Relaxed crystal structures

Mn3(AsO4)2 (P21/c), relaxed in r2SCAN+U:
{"group": "P2_1/c", "cell": {"a": 5.458, "b": 6.85, "c": 10.127, "beta": 115.96}, "sites": [["Mn", "2a", 0, 0, 0], ["Mn", "4e", 0.2745, 0.1477, 0.3773], ["As", "4e", 0.3476, 0.6582, 0.3052], ["O", "4e", 0.1174, 0.6997, 0.1302], ["O", "4e", 0.232, 0.0322, 0.8688], ["O", "4e", 0.3383, 0.1188, 0.1862], ["O", "4e", 0.3782, 0.6528, 0.9187]]}
